Relaxed surfaces of NCuBa2Se (P4/mmm)

Miller indices refer to the conventional cell with roughly a = 5.5 Å, c = 3.8 Å. A slab's termination, or an adsorbate's site, needn't be the most stable one. Unless it was free, the lattice is the bulk crystal's, which may come from another functional.

A (201) slab (24 Ba, 12 Cu, 12 N and 12 Se atoms), relaxed in r2SCAN:
60
Lattice="9.4645 0 0 0 11.3236 0 0 0 29.411" pbc="T T F"
Se 2.5 8.76 7.779
Ba 9.044 7.675 8.469
Cu 1.119 10.468 8.495
Ba 4.194 6.039 8.834
Ba 9.007 2.911 8.934
Ba 4.457 11.183 8.94
N 0.264 0.436 9.431
N 9.456 5.451 9.42
Se 5.779 3.01 9.492
Se 6.068 8.466 9.878
Cu 1.532 5.554 10.305
Cu 1.741 0.333 10.48
Ba 7.829 11.156 11.143
Ba 7.508 5.582 11.242
N 3.197 5.806 11.167
N 3.4 0.066 11.283
Ba 2.705 8.6 11.267
Ba 3.034 2.949 11.419
Se 9.126 2.814 12.389
Cu 4.521 5.703 12.437
Se 9.129 8.45 12.39
Cu 4.745 0.081 12.499
Ba 5.995 8.524 13.442
Ba 1.183 5.646 13.516
N 5.975 5.671 13.612
Ba 1.365 0.09 13.651
Ba 6.112 2.806 13.65
N 6.162 11.312 13.7
Cu 7.696 0.01 14.724
Se 2.883 2.878 14.73
Cu 7.498 5.672 14.687
Se 2.846 8.54 14.681
N 9.032 5.651 15.711
N 9.219 0.009 15.799
Ba 4.364 5.752 15.76
Ba 9.082 8.468 15.761
Ba 4.546 11.308 15.895
Ba 9.199 2.862 15.969
Cu 0.984 5.743 16.912
Cu 1.209 0.041 16.974
Se 6.065 2.788 17.021
Se 6.067 8.476 17.022
Ba 2.695 8.61 17.992
Ba 3.024 2.938 18.144
N 2.329 5.728 18.128
N 2.532 0.144 18.244
Ba 7.686 11.244 18.169
Ba 7.365 5.494 18.268
Cu 3.988 5.995 18.931
Cu 4.197 11.216 19.106
Se 9.126 2.804 19.533
Se 9.414 8.672 19.918
N 5.465 6.098 19.98
N 5.738 11.113 19.991
Ba 1.273 5.521 20.471
Ba 6.187 8.573 20.477
Ba 1.535 0.377 20.577
Ba 6.15 2.013 20.942
Cu 4.611 4.806 20.916
Se 3.23 3.099 21.632

A (201) slab (12 Ba, 6 Cu, 6 N and 6 Se atoms), relaxed in r2SCAN with the first 10 atoms held:
30
Lattice="5.6618 0 0 0 9.4645 0 0 0 28.2767" pbc="T T F"
Se 2.831 2.865 12.437
Cu 0 7.597 12.437
Ba 0 4.384 13.571
N 0 9.116 13.571
Ba 2.831 9.116 13.571
Cu 0 1.171 14.705
Se 2.831 5.903 14.705
N 0 2.691 15.84
Ba 2.831 2.691 15.84
Ba 0 7.423 15.84
Se 2.591 5.673 7.669
Cu 0.966 4.224 8.349
Ba 3.43 2.553 8.363
Ba 5.46 7.245 8.714
N 5.608 3.102 9.353
Se 2.904 9.11 9.92
Cu 5.528 4.571 10.448
Ba 0.207 1.215 11.146
Ba 2.717 5.93 11.092
N 5.552 6.254 11.232
Cu 0.007 4.136 16.983
Se 2.819 9.079 17.08
Ba 2.835 5.848 17.943
Ba 0.017 1.082 18.189
N 0.026 5.453 18.268
Cu 5.633 7.131 19.174
Se 2.845 2.845 19.751
N 5.508 8.68 19.99
Ba 0.009 4.31 20.446
Ba 2.882 9.082 20.391
